Relaxed structures: amorphous Al0.5Sc0.5O1.09N0.27 on 4H-SiC

The learned potential PET-MAD made the insulator by melting and quenching. DFT then relaxed each cell, the stacks only partly.

A periodic stack with two interfaces, and hydrogen caps where the channel is cut (Al23C120H24N14O60Sc23Si120), relaxed in r2SCAN:
384
Lattice="9.2284 5.328 0 -9.2284 5.328 0 0 0 44.8939" pbc="T T T"
Si -1.59 2.719 0.002
Si -6.129 5.357 -0.003
Si 1.568 7.995 0.049
Si 4.591 7.975 -0.001
Si 1.555 2.719 0.061
Si -3.113 5.331 0.13
C 4.624 4.443 0.523
C -3.087 1.784 0.626
C -0.014 1.816 0.586
C 3.089 1.802 0.632
C -7.683 4.465 0.585
C 1.511 4.492 0.597
C 7.71 4.463 0.585
C -3.05 7.128 0.63
C 0.013 7.109 0.616
C -4.645 4.425 0.659
C -1.548 4.466 0.656
C 3.08 7.097 0.659
Si -0.006 1.78 2.501
Si 3.083 1.78 2.511
Si -7.689 4.446 2.503
Si -4.625 4.431 2.531
Si -1.532 4.445 2.527
Si 4.616 4.438 2.473
Si 7.695 4.444 2.497
Si 1.53 4.456 2.502
Si -3.07 7.113 2.514
Si 0.001 7.097 2.508
Si 3.079 7.099 2.527
Si 6.149 7.104 2.511
C -1.538 0.888 3.142
C 1.538 0.888 3.142
C -6.152 3.552 3.142
C -3.076 3.552 3.142
C 0 3.552 3.142
C 3.076 3.552 3.142
C 6.152 3.552 3.142
C -4.614 6.216 3.142
C -1.538 6.216 3.142
C 1.538 6.216 3.142
C 4.614 6.216 3.142
C 0 8.88 3.142
Si -1.538 0.888 5.036
Si 1.538 0.888 5.036
Si -6.152 3.552 5.036
Si -3.076 3.552 5.036
Si 0 3.552 5.036
Si 3.076 3.552 5.036
Si 6.152 3.552 5.036
Si -4.614 6.216 5.036
Si -1.538 6.216 5.036
Si 1.538 6.216 5.036
Si 4.614 6.216 5.036
Si 0 8.88 5.036
C -3.076 1.776 5.666
C 0 1.776 5.666
C 3.076 1.776 5.666
C -7.69 4.44 5.666
C -4.614 4.44 5.666
C -1.538 4.44 5.666
C 1.538 4.44 5.666
C 4.614 4.44 5.666
C 7.69 4.44 5.666
C -3.076 7.104 5.666
C 0 7.104 5.666
C 3.076 7.104 5.666
Si -3.076 1.776 7.554
Si 0 1.776 7.554
Si 3.076 1.776 7.554
Si -7.69 4.44 7.554
Si -4.614 4.44 7.554
Si -1.538 4.44 7.554
Si 1.538 4.44 7.554
Si 4.614 4.44 7.554
Si 7.69 4.44 7.554
Si -3.076 7.104 7.554
Si 0 7.104 7.554
Si 3.076 7.104 7.554
C 0 0 8.178
C -4.614 2.664 8.178
C -1.538 2.664 8.178
C 1.538 2.664 8.178
C 4.614 2.664 8.178
C -6.152 5.328 8.178
C -3.076 5.328 8.178
C 0 5.328 8.178
C 3.076 5.328 8.178
C 6.152 5.328 8.178
C -1.538 7.992 8.178
C 1.538 7.992 8.178
Si 0 0 10.071
Si -4.614 2.664 10.071
Si -1.538 2.664 10.071
Si 1.538 2.664 10.071
Si 4.614 2.664 10.071
Si -6.152 5.328 10.071
Si -3.076 5.328 10.071
Si 0 5.328 10.071
Si 3.076 5.328 10.071
Si 6.152 5.328 10.071
Si -1.538 7.992 10.071
Si 1.538 7.992 10.071
C -3.076 1.776 10.702
C 0 1.776 10.702
C 3.076 1.776 10.702
C -7.69 4.44 10.702
C -4.614 4.44 10.702
C -1.538 4.44 10.702
C 1.538 4.44 10.702
C 4.614 4.44 10.702
C 7.69 4.44 10.702
C -3.076 7.104 10.702
C 0 7.104 10.702
C 3.076 7.104 10.702
H -3.076 1.776 11.772
H 0 1.776 11.772
H 3.076 1.776 11.772
H -7.69 4.44 11.772
H -4.614 4.44 11.772
H -1.538 4.44 11.772
H 1.538 4.44 11.772
H 4.614 4.44 11.772
H 7.69 4.44 11.772
H -3.076 7.104 11.772
H 0 7.104 11.772
H 3.076 7.104 11.772
H -3.076 1.776 15.632
H 0 1.776 15.632
H 3.076 1.776 15.632
H -7.69 4.44 15.632
H -4.614 4.44 15.632
H -1.538 4.44 15.632
H 1.538 4.44 15.632
H 4.614 4.44 15.632
H 7.69 4.44 15.632
H -3.076 7.104 15.632
H 0 7.104 15.632
H 3.076 7.104 15.632
C -3.076 1.776 16.702
C 0 1.776 16.702
C 3.076 1.776 16.702
C -7.69 4.44 16.702
C -4.614 4.44 16.702
C -1.538 4.44 16.702
C 1.538 4.44 16.702
C 4.614 4.44 16.702
C 7.69 4.44 16.702
C -3.076 7.104 16.702
C 0 7.104 16.702
C 3.076 7.104 16.702
Si 0 0 17.333
Si -4.614 2.664 17.333
Si -1.538 2.664 17.333
Si 1.538 2.664 17.333
Si 4.614 2.664 17.333
Si -6.152 5.328 17.333
Si -3.076 5.328 17.333
Si 0 5.328 17.333
Si 3.076 5.328 17.333
Si 6.152 5.328 17.333
Si -1.538 7.992 17.333
Si 1.538 7.992 17.333
C 0 0 19.227
C -4.614 2.664 19.227
C -1.538 2.664 19.227
C 1.538 2.664 19.227
C 4.614 2.664 19.227
C -6.152 5.328 19.227
C -3.076 5.328 19.227
C 0 5.328 19.227
C 3.076 5.328 19.227
C 6.152 5.328 19.227
C -1.538 7.992 19.227
C 1.538 7.992 19.227
Si -3.076 1.776 19.85
Si 0 1.776 19.85
Si 3.076 1.776 19.85
Si -7.69 4.44 19.85
Si -4.614 4.44 19.85
Si -1.538 4.44 19.85
Si 1.538 4.44 19.85
Si 4.614 4.44 19.85
Si 7.69 4.44 19.85
Si -3.076 7.104 19.85
Si 0 7.104 19.85
Si 3.076 7.104 19.85
C -3.076 1.776 21.738
C 0 1.776 21.738
C 3.076 1.776 21.738
C -7.69 4.44 21.738
C -4.614 4.44 21.738
C -1.538 4.44 21.738
C 1.538 4.44 21.738
C 4.614 4.44 21.738
C 7.69 4.44 21.738
C -3.076 7.104 21.738
C 0 7.104 21.738
C 3.076 7.104 21.738
Si -1.538 0.888 22.369
Si 1.538 0.888 22.369
Si -6.152 3.552 22.369
Si -3.076 3.552 22.369
Si 0 3.552 22.369
Si 3.076 3.552 22.369
Si 6.152 3.552 22.369
Si -4.614 6.216 22.369
Si -1.538 6.216 22.369
Si 1.538 6.216 22.369
Si 4.614 6.216 22.369
Si 0 8.88 22.369
C -1.538 0.888 24.262
C 1.538 0.888 24.262
C -6.152 3.552 24.262
C -3.076 3.552 24.262
C 0 3.552 24.262
C 3.076 3.552 24.262
C 6.152 3.552 24.262
C -4.614 6.216 24.262
C -1.538 6.216 24.262
C 1.538 6.216 24.262
C 4.614 6.216 24.262
C 0 8.88 24.262
Si -3.071 1.777 24.884
Si -0.006 1.776 24.885
Si -4.618 4.437 24.899
Si -1.536 4.439 24.885
Si 1.54 4.434 24.894
Si 4.606 4.434 24.902
Si -6.149 7.094 24.892
Si -3.07 7.106 24.89
Si -0.006 7.096 24.914
Si 3.071 7.097 24.922
Si -1.531 9.765 24.868
Si 1.544 9.759 24.914
C -1.52 9.756 26.74
C -0.02 1.765 26.758
C -4.61 4.414 26.793
C -1.541 4.437 26.772
C 1.536 4.402 26.768
C 4.609 4.415 26.828
C -6.142 7.062 26.754
C -3.059 7.107 26.783
C -0.023 7.064 26.833
C 6.162 7.094 26.769
C 1.54 9.727 26.834
C 3.064 7.075 26.854
Si -9.226 5.328 27.345
Si 6.183 5.314 27.318
Si 1.542 2.605 27.405
Si -1.538 2.679 27.422
Si -3.076 5.324 27.351
Si 0.009 5.262 27.418
Si -4.621 7.936 27.385
Si 4.633 7.969 27.414
Si -6.138 5.295 27.49
Si 3.034 5.267 27.485
Si 1.496 7.935 27.477
Si -1.534 8.014 27.457
O 0.038 0.029 29.031
O 6.299 5.264 28.971
O -3.139 5.434 29.012
N 1.501 2.504 29.076
O -1.648 2.848 29.058
O 0.059 5.059 29.075
O 1.421 7.734 29.14
O -4.543 7.848 29.07
O 4.703 7.879 29.058
O -1.469 8.252 29.09
N 2.95 5.131 29.241
N -6.119 5.374 29.206
Al -7.676 6.182 29.804
Al 1.437 4.083 29.903
Al -4.586 6.173 29.866
Sc 4.757 4.399 30.016
Al -1.184 9.794 30.032
Sc 3.179 7.061 30.165
Sc -2.904 1.909 30.316
Sc -1.733 4.814 30.383
Al 0.45 7.435 30.696
O 4.703 6.148 31.143
O 7.256 5.557 31.197
O -0.14 8.981 31.209
O -0.545 6.133 31.377
O -7.93 6.019 31.541
N -4.07 6.116 31.603
N -2.754 3.526 31.658
N 1.281 3.701 31.721
O 5.017 3.669 31.942
N 2.009 7.433 31.851
Al -4.15 4.53 32.492
Sc 1.347 9.492 32.494
Al 0.766 2.069 32.569
Sc 6.034 5.378 32.724
Al -3.644 7.449 32.724
Sc 3.086 3.609 32.947
Sc 0.641 5.404 32.926
O -5.833 4.002 33.129
O -0.751 1.519 33.358
Al 3.319 7.133 33.364
O 5.232 7.014 33.535
O -2.163 7.842 33.588
Sc -2.087 3.103 33.664
N 2.734 5.377 33.744
O 2.013 2.12 33.821
O -0.457 4.134 34.218
O -3.655 4.426 34.239
O -4.714 7.764 34.179
O 0.146 9.535 34.163
O 0.554 6.779 34.426
Al -0.646 7.975 34.505
O 6.429 5.05 34.836
Al -5.304 4.066 34.916
Sc -0.724 0.463 35.154
N 3.457 7.635 35.362
Sc -3.237 8.491 35.356
Sc 2.861 2.056 35.616
O -2.066 2.264 35.642
Sc 1.974 5.978 35.621
Sc 5.347 6.717 35.639
O 0.763 1.735 36.073
O -5.791 5.324 36.078
O -1.43 7.969 36.107
Sc -0.381 3.475 36.171
O 2.595 4.019 36.274
O 0.215 5.252 36.756
O 4.762 3.042 36.89
N -0.546 10.332 37.392
Al 0.508 1.121 37.742
Al 3.646 4.497 37.651
O 5.036 5.833 37.657
Al -0.948 8.593 37.69
Sc -5.615 4.942 38.084
O 2.442 5.812 38.222
N -0.825 2.226 38.364
Al 0.61 5.77 38.354
O -7.052 6.5 38.423
O -4.137 3.542 38.544
O 0.183 7.496 38.519
Al -3.891 7.927 38.5
Sc 7.142 5.81 38.596
O -4.012 6.192 38.572
O -2.398 8.786 38.713
Sc 3.895 7.271 38.993
O 3.855 3.434 39.158
O 2.52 8.799 39.166
Sc -2.761 4.818 39.413
O -0.565 4.92 39.38
Al 2.663 2.266 39.761
Al -0.44 3.17 39.845
Al 1.145 8.009 39.936
N 1.181 2.854 40.695
O 7.228 5.817 40.673
O -1.953 3.399 40.893
O 4.401 6.964 40.899
O -5.823 6.578 41.011
N 1.604 6.578 41.072
O -0.009 8.677 41.093
O -3.095 5.691 41.159
Sc -3.045 1.781 41.893
Sc 1.443 4.583 41.952
Sc -1.358 9.831 42.034
Sc 1.667 1.257 42.164
Al 3.107 7.006 42.229
Al -1.948 4.621 42.325
Al -4.502 6.227 42.263
Al 0.217 7.255 42.32
N -0.267 5.421 43.001
O 0.101 0.154 43.168
O 2.966 5.431 43.193
O 6.369 5.448 43.204
O -6.039 5.49 43.241
O -4.471 7.758 43.196
O 4.482 7.794 43.248
O -1.253 8.064 43.234
O 1.61 2.838 43.317
O -1.814 2.93 43.277
O 1.652 7.866 43.297
O -3.258 5.253 43.404
Si -0.067 5.352 44.791
Si 6.178 5.358 44.847
Si -4.581 7.97 44.803
Si 0.021 0.047 44.85
Si 3.066 5.343 44.861
Si -1.498 8.005 44.882

A periodic stack with two interfaces, and hydrogen caps where the channel is cut (Al23C120H24N14O60Sc23Si120), relaxed in r2SCAN:
384
Lattice="9.2284 5.328 0 -9.2284 5.328 0 0 0 43.8232" pbc="T T T"
Si -3.103 5.346 0.044
Si -6.206 5.319 0.082
Si -0.064 5.347 0.125
C 3.049 7.103 0.544
C 6.111 7.106 0.546
C -0.048 1.783 0.592
C 3.052 1.775 0.622
C -4.648 4.427 0.632
C 4.558 4.446 0.555
C 7.646 4.466 0.622
C -3.121 7.118 0.643
C -0.042 7.125 0.646
C 1.49 9.769 0.621
C -1.587 4.429 0.659
C 1.496 4.443 0.659
Si -0.01 1.776 2.494
Si 3.076 1.777 2.512
Si -4.619 4.433 2.524
Si -1.547 4.434 2.532
Si 1.536 4.439 2.53
Si 4.605 4.438 2.49
Si 7.683 4.446 2.502
Si -3.084 7.108 2.514
Si -0.007 7.113 2.515
Si 3.073 7.103 2.486
Si 6.146 7.103 2.489
Si 1.525 9.766 2.506
C -1.538 0.888 3.142
C 1.538 0.888 3.142
C -6.152 3.552 3.142
C -3.076 3.552 3.142
C 0 3.552 3.142
C 3.076 3.552 3.142
C 6.152 3.552 3.142
C -4.614 6.216 3.142
C -1.538 6.216 3.142
C 1.538 6.216 3.142
C 4.614 6.216 3.142
C 0 8.88 3.142
Si -1.538 0.888 5.036
Si 1.538 0.888 5.036
Si -6.152 3.552 5.036
Si -3.076 3.552 5.036
Si 0 3.552 5.036
Si 3.076 3.552 5.036
Si 6.152 3.552 5.036
Si -4.614 6.216 5.036
Si -1.538 6.216 5.036
Si 1.538 6.216 5.036
Si 4.614 6.216 5.036
Si 0 8.88 5.036
C -3.076 1.776 5.666
C 0 1.776 5.666
C 3.076 1.776 5.666
C -7.69 4.44 5.666
C -4.614 4.44 5.666
C -1.538 4.44 5.666
C 1.538 4.44 5.666
C 4.614 4.44 5.666
C 7.69 4.44 5.666
C -3.076 7.104 5.666
C 0 7.104 5.666
C 3.076 7.104 5.666
Si -3.076 1.776 7.554
Si 0 1.776 7.554
Si 3.076 1.776 7.554
Si -7.69 4.44 7.554
Si -4.614 4.44 7.554
Si -1.538 4.44 7.554
Si 1.538 4.44 7.554
Si 4.614 4.44 7.554
Si 7.69 4.44 7.554
Si -3.076 7.104 7.554
Si 0 7.104 7.554
Si 3.076 7.104 7.554
C 0 0 8.178
C -4.614 2.664 8.178
C -1.538 2.664 8.178
C 1.538 2.664 8.178
C 4.614 2.664 8.178
C -6.152 5.328 8.178
C -3.076 5.328 8.178
C 0 5.328 8.178
C 3.076 5.328 8.178
C 6.152 5.328 8.178
C -1.538 7.992 8.178
C 1.538 7.992 8.178
Si 0 0 10.071
Si -4.614 2.664 10.071
Si -1.538 2.664 10.071
Si 1.538 2.664 10.071
Si 4.614 2.664 10.071
Si -6.152 5.328 10.071
Si -3.076 5.328 10.071
Si 0 5.328 10.071
Si 3.076 5.328 10.071
Si 6.152 5.328 10.071
Si -1.538 7.992 10.071
Si 1.538 7.992 10.071
C -3.076 1.776 10.702
C 0 1.776 10.702
C 3.076 1.776 10.702
C -7.69 4.44 10.702
C -4.614 4.44 10.702
C -1.538 4.44 10.702
C 1.538 4.44 10.702
C 4.614 4.44 10.702
C 7.69 4.44 10.702
C -3.076 7.104 10.702
C 0 7.104 10.702
C 3.076 7.104 10.702
H -3.076 1.776 11.772
H 0 1.776 11.772
H 3.076 1.776 11.772
H -7.69 4.44 11.772
H -4.614 4.44 11.772
H -1.538 4.44 11.772
H 1.538 4.44 11.772
H 4.614 4.44 11.772
H 7.69 4.44 11.772
H -3.076 7.104 11.772
H 0 7.104 11.772
H 3.076 7.104 11.772
H -3.076 1.776 15.632
H 0 1.776 15.632
H 3.076 1.776 15.632
H -7.69 4.44 15.632
H -4.614 4.44 15.632
H -1.538 4.44 15.632
H 1.538 4.44 15.632
H 4.614 4.44 15.632
H 7.69 4.44 15.632
H -3.076 7.104 15.632
H 0 7.104 15.632
H 3.076 7.104 15.632
C -3.076 1.776 16.702
C 0 1.776 16.702
C 3.076 1.776 16.702
C -7.69 4.44 16.702
C -4.614 4.44 16.702
C -1.538 4.44 16.702
C 1.538 4.44 16.702
C 4.614 4.44 16.702
C 7.69 4.44 16.702
C -3.076 7.104 16.702
C 0 7.104 16.702
C 3.076 7.104 16.702
Si 0 0 17.333
Si -4.614 2.664 17.333
Si -1.538 2.664 17.333
Si 1.538 2.664 17.333
Si 4.614 2.664 17.333
Si -6.152 5.328 17.333
Si -3.076 5.328 17.333
Si 0 5.328 17.333
Si 3.076 5.328 17.333
Si 6.152 5.328 17.333
Si -1.538 7.992 17.333
Si 1.538 7.992 17.333
C 0 0 19.227
C -4.614 2.664 19.227
C -1.538 2.664 19.227
C 1.538 2.664 19.227
C 4.614 2.664 19.227
C -6.152 5.328 19.227
C -3.076 5.328 19.227
C 0 5.328 19.227
C 3.076 5.328 19.227
C 6.152 5.328 19.227
C -1.538 7.992 19.227
C 1.538 7.992 19.227
Si -3.076 1.776 19.85
Si 0 1.776 19.85
Si 3.076 1.776 19.85
Si -7.69 4.44 19.85
Si -4.614 4.44 19.85
Si -1.538 4.44 19.85
Si 1.538 4.44 19.85
Si 4.614 4.44 19.85
Si 7.69 4.44 19.85
Si -3.076 7.104 19.85
Si 0 7.104 19.85
Si 3.076 7.104 19.85
C -3.076 1.776 21.738
C 0 1.776 21.738
C 3.076 1.776 21.738
C -7.69 4.44 21.738
C -4.614 4.44 21.738
C -1.538 4.44 21.738
C 1.538 4.44 21.738
C 4.614 4.44 21.738
C 7.69 4.44 21.738
C -3.076 7.104 21.738
C 0 7.104 21.738
C 3.076 7.104 21.738
Si -1.538 0.888 22.368
Si 1.538 0.888 22.368
Si -6.152 3.552 22.368
Si -3.076 3.552 22.368
Si 0 3.552 22.368
Si 3.076 3.552 22.368
Si 6.152 3.552 22.368
Si -4.614 6.216 22.368
Si -1.538 6.216 22.368
Si 1.538 6.216 22.368
Si 4.614 6.216 22.368
Si 0 8.88 22.368
C -1.538 0.888 24.262
C 1.538 0.888 24.262
C -6.152 3.552 24.262
C -3.076 3.552 24.262
C 0 3.552 24.262
C 3.076 3.552 24.262
C 6.152 3.552 24.262
C -4.614 6.216 24.262
C -1.538 6.216 24.262
C 1.538 6.216 24.262
C 4.614 6.216 24.262
C 0 8.88 24.262
Si -3.07 1.773 24.891
Si 0.007 1.774 24.877
Si -7.683 4.438 24.898
Si -4.607 4.446 24.904
Si -1.534 4.44 24.879
Si 1.544 4.435 24.907
Si 4.626 4.436 24.909
Si -6.148 7.1 24.904
Si -3.067 7.105 24.911
Si 0.006 7.098 24.888
Si 3.083 7.106 24.904
Si -1.53 9.763 24.881
C -3.03 1.771 26.794
C 0.039 1.773 26.761
C -7.649 4.43 26.807
C -1.503 4.431 26.767
C 1.574 4.426 26.823
C 4.668 4.434 26.803
C -4.567 4.452 26.817
C -6.125 7.09 26.797
C -3.024 7.106 26.804
C 0.042 7.081 26.764
C 3.117 7.113 26.81
C -1.481 9.761 26.75
Si 1.577 2.638 27.421
Si -4.56 2.667 27.412
Si -1.477 2.667 27.356
Si -9.187 5.33 27.372
Si -6.112 5.324 27.439
Si -3.007 5.34 27.421
Si 0.026 5.315 27.39
Si 3.136 5.323 27.424
Si 6.231 5.305 27.397
Si -1.465 7.999 27.437
Si 1.557 7.97 27.413
Si -4.579 7.978 27.476
O 0.041 0.093 29.043
O -1.342 2.718 29.048
O 3.173 5.343 29.012
O 6.511 5.37 29.03
O 1.499 2.474 29.082
O -4.392 2.731 29.061
O -6.097 5.242 29.118
O -2.864 5.309 29.102
O -0.127 5.358 29.054
O 1.427 7.95 29.066
N -1.311 8.069 29.141
N -4.619 7.866 29.152
Al 0.093 6.943 30.025
Al 0.111 1.829 30.091
Al -1.327 9.759 30.057
Sc -2.958 1.769 30.176
Sc -2.984 7.318 30.218
Sc -4.505 4.468 30.337
Al -1.318 4.502 30.272
Sc 3.156 2.129 30.428
Sc 1.792 9.495 30.445
Al 3.165 5.449 30.699
O -1.26 0.812 31.032
O 1.561 6.277 31.033
O -0.187 3.318 31.193
O -2.813 3.7 31.209
O 4.816 6.076 31.235
O 1.393 0.906 31.307
O -2.583 9.085 31.338
N -1.259 6.219 31.362
N 0.08 9.171 31.415
O 3.183 3.856 31.495
O -4.45 6.217 31.495
N -5.833 3.741 31.813
Al -0.042 0.193 32.256
Al 5.821 4.959 32.356
Al 1.408 5.973 32.736
Sc -1.012 7.993 32.685
Sc -2.607 5.345 32.848
Sc 4.397 7.516 32.927
Al -0.109 3.289 32.971
Sc -5.814 5.425 33.15
O 3.115 5.978 33.126
Al 3.201 3.991 33.334
O 6.189 6.533 33.251
O 1.261 4.319 33.367
O -0.236 1.558 33.506
O 5.066 3.983 33.574
O 3.131 2.079 33.698
O 0.65 7.183 33.779
O -1.373 9.845 33.777
O -1.277 4.23 33.942
O -4.168 4.855 34.138
Al 7.549 6.196 34.297
N -2.097 6.857 34.26
O -7.021 4.714 34.74
O 4.066 7.53 35.026
Sc -2.87 8.562 35.039
Sc -0.479 5.828 35.127
Sc 2.095 7.983 35.121
O 3.185 4.129 35.209
Al 3.425 2.426 35.369
Sc -3.438 5.313 35.948
O 6.983 6.328 35.945
O 1.46 6.176 36.159
Al 5.386 7.194 36.189
O -4.253 7.41 36.176
Al 2.945 5.308 36.4
Al -7.061 5.213 36.457
O 2.347 1.817 36.57
O -1.995 8.925 36.827
N -3.321 3.388 37.044
O 1.913 8.795 36.959
N -1.274 5.87 37.071
O 4.481 5.944 37.132
O -5.306 5.295 37.17
O 0.596 0.378 37.305
Sc 7.959 5.199 37.626
O -0.245 3.118 37.731
Al 1.088 2.005 37.831
O 2.64 4.427 37.935
Al -1.963 2.893 38.178
Sc 0.571 5.148 38.153
Sc -1.732 7.475 38.242
Sc -5.226 7.183 38.269
Sc -4.671 4.046 38.567
Al 4.264 4.916 38.594
Al 1.441 8.332 38.563
O -1.999 1.227 38.957
O -0.235 8.902 38.977
O 2.203 1.878 39.182
O 1.373 6.705 39.193
N 5.067 3.394 39.282
O 2.941 8.685 39.502
O -2.846 3.519 39.716
O -4.828 5.633 39.913
O -2.1 6.459 39.93
O 0.314 4.386 40.005
O 4.48 5.881 40.086
Sc -2.881 1.688 40.812
Sc 2.739 7.114 40.842
Sc -1.543 4.704 40.892
Al 4.941 4.261 41.02
Sc 2.854 1.666 41.098
Sc -0.149 8.898 41.162
Al -4.66 4.633 41.443
Al -3.001 7.085 41.364
Al 1.227 4.343 41.507
N 4.629 2.678 41.978
O -4.664 2.842 42.004
N 1.444 7.978 42.049
O -1.711 2.741 42.099
N 1.55 2.708 42.124
O 2.764 5.266 42.071
N -3.152 5.372 42.149
O 5.977 5.355 42.09
N -1.677 8.063 42.121
O -0.077 10.6 42.148
O -6.099 5.301 42.234
O -0.082 5.217 42.312
Si 1.476 7.996 43.742
Si -1.571 2.68 43.767
Si 1.5 2.655 43.813
Si 4.583 2.66 43.754
Si 2.986 5.317 43.791
Si 6.114 5.315 43.786
Si 9.183 5.338 43.772
Si -1.59 8.016 43.804
Si 4.575 8.01 43.772
